Relaxed structures: P42/mmc PtS(110) on Pmn21 Cu2CdGeS4(110)

2 cells of PtS(110) on 1 of Cu2CdGeS4(110), with [001] along [001]; the film is strained by +2.6% and +2.3% in the plane and −4.2% along its normal. The learned potential PET-MAD placed the film on the substrate, for up to three pairs of terminations. DFT then relaxed up to 6 Å on each side of the interface, with the rest of the substrate held and the rest of the film rigid, and the same atoms of each slab alone.

The interface (10 Cd, 20 Cu, 10 Ge, 36 Pt and 76 S atoms), relaxed in r2SCAN+rVV10:
152
Lattice="6.2783 0 0 0 10.0559 0 0 0 60.48" pbc="T T F"
S 3.681 6.527 7.78
S 0.933 9.046 8.281
Cd 6.039 6.879 8.423
Cu 3.032 8.419 8.765
S 3.924 3.092 8.94
Ge 3.186 5.097 9.439
Cu 5.995 3.115 9.631
S 0.922 4.998 9.558
S 4.125 9.801 10.094
Ge 0.086 9.658 10.245
S 0.978 1.604 10.617
Cu 3.282 1.81 10.683
S 4.011 5.828 11.425
Cu 0.019 6.036 11.399
S 0.642 8.197 11.87
Cd 3.191 8.198 11.866
Cd 0.041 2.449 12.823
S 3.792 2.433 12.808
Cu 3.161 4.595 13.177
S 0.893 4.804 13.174
Cu 0.022 8.986 13.928
S 4.032 9.016 14.135
Ge 3.202 1.016 14.445
S 0.962 0.902 14.579
S 4.102 5.558 15.018
Ge 0.063 5.443 15.153
S 0.893 7.5 15.463
Cu 3.161 7.53 15.669
S 4.032 1.656 16.424
Cu 0.022 1.865 16.42
S 0.645 4.041 16.805
Cd 3.186 4.028 16.82
Cd 0.047 8.275 17.739
S 3.785 8.262 17.754
Cu 3.161 0.382 18.139
S 0.893 0.591 18.135
Cu 0.022 4.773 18.89
S 4.032 4.803 19.096
Ge 3.202 6.859 19.406
S 0.962 6.745 19.541
S 4.102 1.344 19.98
Ge 0.063 1.23 20.114
S 0.893 3.286 20.424
Cu 3.161 3.317 20.631
S 4.032 7.498 21.385
Cu 0.022 7.707 21.381
S 0.645 9.883 21.766
Cd 3.186 9.87 21.781
S 3.785 4.049 22.716
Cd 0.047 4.061 22.701
Cu 3.161 6.225 23.101
S 0.893 6.434 23.097
Cu 0.022 0.559 23.851
S 4.032 0.59 24.058
Ge 3.202 2.646 24.368
S 0.962 2.532 24.502
S 4.102 7.187 24.941
Ge 0.063 7.073 25.076
S 0.893 9.129 25.386
Cu 3.161 9.159 25.592
S 4.032 3.285 26.347
Cu 0.022 3.494 26.343
S 0.655 5.664 26.732
Cd 3.2 5.657 26.734
S 3.749 9.942 27.613
Cd 0.011 9.906 27.666
S 0.954 2.207 27.987
Cu 3.245 2.101 28.205
Cu 0.047 6.44 28.796
S 4.061 6.517 28.992
Ge 3.145 8.574 29.296
S 0.909 8.399 29.511
Ge 0.148 2.812 29.964
Cu 3.079 4.785 30.027
S 4.181 2.881 30.135
S 0.869 4.954 30.34
S 4.08 9.694 30.959
Cu 6.221 9.117 31.448
S 0.712 1.411 31.613
Pt 1.819 4.674 32.392
Pt 2.375 9.94 32.525
Cd 4.67 1.875 32.849
S 0.515 9.007 33.697
S 3.626 8.554 33.81
S 0.298 3.849 33.888
S 3.382 3.869 33.868
Pt 5.058 10.044 34.913
Pt 5.015 5.125 34.969
Pt 1.912 7.645 35.019
Pt 1.845 2.661 35.118
S 3.429 1.244 36.146
S 0.289 6.374 36.15
S 0.28 1.308 36.16
S 3.403 6.323 36.182
Pt 1.835 0.013 37.318
Pt 1.828 5.065 37.331
Pt 4.975 7.575 37.347
Pt 4.975 2.51 37.35
S 0.26 3.807 38.51
S 3.398 3.805 38.51
S 0.26 8.835 38.51
S 3.398 8.833 38.51
Pt 4.97 0.036 39.688
Pt 1.829 2.547 39.685
Pt 4.97 5.064 39.688
Pt 1.829 7.575 39.685
S 0.26 1.293 40.864
S 3.398 1.291 40.864
S 0.26 6.321 40.864
S 3.398 6.319 40.864
Pt 1.829 0.033 42.039
Pt 4.97 2.55 42.042
Pt 1.829 5.061 42.039
Pt 4.97 7.578 42.042
S 0.26 3.807 43.218
S 3.398 3.805 43.219
S 0.26 8.835 43.218
S 3.398 8.833 43.219
Pt 4.97 0.036 44.397
Pt 1.829 2.547 44.393
Pt 4.97 5.064 44.397
Pt 1.829 7.575 44.393
S 0.26 1.293 45.572
S 3.398 1.291 45.573
S 0.26 6.321 45.572
S 3.398 6.319 45.573
Pt 1.829 0.033 46.747
Pt 1.829 5.061 46.747
Pt 4.97 2.55 46.751
Pt 4.97 7.578 46.751
S 0.26 3.807 47.926
S 3.398 3.805 47.927
S 0.26 8.835 47.926
S 3.398 8.833 47.927
Pt 4.973 0.02 49.114
Pt 1.837 2.536 49.076
Pt 4.973 5.048 49.114
Pt 1.837 7.564 49.076
S 0.311 1.244 50.251
S 3.401 1.324 50.271
S 0.311 6.272 50.251
S 3.401 6.352 50.271
Pt 5.027 2.626 51.395
Pt 5.027 7.654 51.395
Pt 1.928 4.988 51.506
Pt 1.928 10.016 51.506
Pt 5.364 0.38 52.703
S 0.436 3.646 52.706
S 3.628 3.998 52.718
Pt 5.364 5.408 52.703
S 0.436 8.674 52.706
S 3.628 9.026 52.718

The strained slab of P42/mmc PtS(110) alone (36 Pt and 36 S atoms), relaxed in r2SCAN+rVV10:
72
Lattice="6.2783 0 0 0 10.0559 0 0 0 33.6" pbc="T T F"
S 6.277 3.576 7.261
S 3.075 4.048 7.27
S 3.665 8.604 7.262
S 0.588 9.075 7.27
Pt 2.375 0.344 7.577
Pt 1.288 5.372 7.578
Pt 4.819 4.895 8.508
Pt 5.123 9.926 8.507
Pt 1.688 2.638 8.583
Pt 1.977 7.666 8.584
S 3.406 1.303 9.708
S 0.258 6.334 9.709
S 0.224 1.29 9.768
S 3.441 6.317 9.768
Pt 1.83 0.06 10.931
Pt 4.961 2.561 10.896
Pt 1.833 5.089 10.931
Pt 4.98 7.589 10.896
S 0.261 3.822 12.093
S 3.4 3.82 12.093
S 3.4 8.848 12.093
S 0.261 8.85 12.093
Pt 4.972 0.051 13.271
Pt 1.831 2.562 13.268
Pt 4.972 5.079 13.271
Pt 1.831 7.59 13.268
S 0.261 1.308 14.447
S 3.4 1.306 14.447
S 0.261 6.336 14.447
S 3.4 6.334 14.447
Pt 1.831 0.048 15.622
Pt 4.972 2.565 15.625
Pt 1.831 5.076 15.622
Pt 4.972 7.593 15.625
S 0.261 3.822 16.801
S 3.4 3.82 16.802
S 3.4 8.848 16.802
S 0.261 8.85 16.801
Pt 4.972 0.051 17.979
Pt 1.831 2.562 17.976
Pt 4.972 5.079 17.979
Pt 1.831 7.59 17.976
S 0.261 1.308 19.155
S 3.4 1.306 19.156
S 0.261 6.336 19.155
S 3.4 6.334 19.156
Pt 1.831 0.048 20.33
Pt 4.972 2.565 20.334
Pt 1.831 5.076 20.33
Pt 4.972 7.593 20.334
S 0.261 3.822 21.509
S 3.4 3.82 21.51
S 3.4 8.848 21.51
S 0.261 8.85 21.509
Pt 4.974 0.035 22.697
Pt 1.839 2.551 22.659
Pt 4.974 5.063 22.697
Pt 1.839 7.579 22.659
S 0.313 1.259 23.834
S 0.313 6.287 23.834
S 3.402 1.339 23.854
S 3.402 6.367 23.854
Pt 5.028 2.641 24.978
Pt 5.028 7.669 24.978
Pt 1.93 5.003 25.089
Pt 1.93 10.031 25.089
Pt 5.365 0.395 26.286
S 0.438 3.661 26.289
S 3.63 4.013 26.302
Pt 5.365 5.423 26.286
S 0.438 8.689 26.289
S 3.63 9.041 26.302
